Relaxed structures: NiAl(110) on BaF2(110) (fluorite structure)

The metal film is strained to fit the substrate, and the learned potential PET-MAD placed it. DFT then relaxed the substrate's upper half and the film's two nearest planes, with the rest of the film rigid.

The substrate's slab alone (16 Ba and 32 F atoms), relaxed in r2SCAN+rVV10:
48
Lattice="8.7137 0 0 0 12.323 0 0 0 26.7659" pbc="T T F"
Ba -0.001 0 5.547
Ba 4.356 0 5.547
F 2.179 1.425 5.513
F 6.536 1.425 5.513
F 2.181 4.732 5.5
F 6.537 4.732 5.5
Ba -0.001 6.162 5.547
Ba 4.356 6.162 5.547
F 2.179 7.587 5.513
F 6.536 7.587 5.513
F 2.181 10.894 5.5
F 6.537 10.894 5.5
F 0 1.54 7.596
F 4.357 1.54 7.596
Ba 2.178 3.081 7.596
Ba 6.535 3.081 7.596
F 0 4.621 7.596
F 4.357 4.621 7.596
F 0 7.702 7.596
F 4.357 7.702 7.596
Ba 2.178 9.242 7.596
Ba 6.535 9.242 7.596
F 0 10.783 7.596
F 4.357 10.783 7.596
F 2.18 1.546 9.793
F 6.537 1.546 9.793
F 2.18 4.618 9.793
F 6.537 4.618 9.793
F 2.18 7.707 9.793
F 6.537 7.707 9.793
F 2.18 10.78 9.793
F 6.537 10.78 9.793
Ba 0.002 0.001 9.851
Ba 4.359 0.001 9.851
Ba 0.002 6.162 9.851
Ba 4.359 6.162 9.851
Ba 2.181 3.082 11.842
Ba 6.537 3.082 11.842
Ba 2.181 9.244 11.842
Ba 6.537 9.244 11.842
F 0.002 1.646 11.905
F 4.359 1.646 11.905
F 0.002 4.519 11.905
F 4.359 4.519 11.905
F 0.002 7.807 11.905
F 4.359 7.807 11.905
F 0.002 10.68 11.905
F 4.359 10.68 11.905

The strained film alone (36 Al and 36 Ni atoms), relaxed in r2SCAN+rVV10:
72
Lattice="8.7137 0 0 0 12.323 0 0 0 26.7659" pbc="T T F"
Al 4.905 0.11 14.144
Al 0.064 1.479 14.144
Al 3.937 2.849 14.144
Al 7.81 4.218 14.144
Al 2.969 5.587 14.144
Al 6.842 6.956 14.144
Al 2.001 8.325 14.144
Al 5.874 9.695 14.144
Al 1.033 11.064 14.144
Ni 2.485 0.795 14.313
Ni 6.358 2.164 14.313
Ni 1.517 3.533 14.313
Ni 5.39 4.902 14.313
Ni 0.549 6.272 14.313
Ni 4.421 7.641 14.313
Ni 8.294 9.01 14.313
Ni 3.453 10.379 14.313
Ni 7.326 11.749 14.313
Ni 0.548 0.11 16.226
Al 6.842 0.795 16.199
Ni 4.421 1.479 16.226
Al 2.001 2.164 16.199
Ni 8.294 2.849 16.226
Al 5.874 3.533 16.199
Ni 3.453 4.218 16.226
Al 1.033 4.903 16.199
Ni 7.326 5.587 16.226
Al 4.905 6.272 16.199
Ni 2.485 6.956 16.226
Al 0.064 7.641 16.199
Ni 6.357 8.326 16.226
Al 3.937 9.01 16.199
Ni 1.517 9.695 16.226
Al 7.81 10.379 16.199
Ni 5.389 11.064 16.226
Al 2.969 11.749 16.199
Al 4.906 0.111 18.193
Ni 2.485 0.795 18.193
Al 0.065 1.48 18.193
Ni 6.358 2.165 18.193
Al 3.938 2.849 18.193
Ni 1.517 3.534 18.193
Al 7.81 4.218 18.193
Ni 5.39 4.903 18.193
Al 2.969 5.588 18.193
Ni 0.549 6.272 18.193
Al 6.842 6.957 18.193
Ni 4.422 7.641 18.193
Al 2.001 8.326 18.193
Ni 8.294 9.011 18.193
Al 5.874 9.695 18.193
Ni 3.453 10.38 18.193
Al 1.033 11.065 18.193
Ni 7.326 11.749 18.193
Ni 0.549 0.111 20.214
Al 6.842 0.795 20.214
Ni 4.422 1.48 20.214
Al 2.001 2.165 20.214
Ni 8.294 2.849 20.214
Al 5.874 3.534 20.214
Ni 3.453 4.218 20.214
Al 1.033 4.903 20.214
Ni 7.326 5.588 20.214
Al 4.906 6.272 20.214
Ni 2.485 6.957 20.214
Al 0.065 7.641 20.214
Ni 6.358 8.326 20.214
Al 3.938 9.011 20.214
Ni 1.517 9.695 20.214
Al 7.81 10.38 20.214
Ni 5.39 11.065 20.214
Al 2.969 11.749 20.214
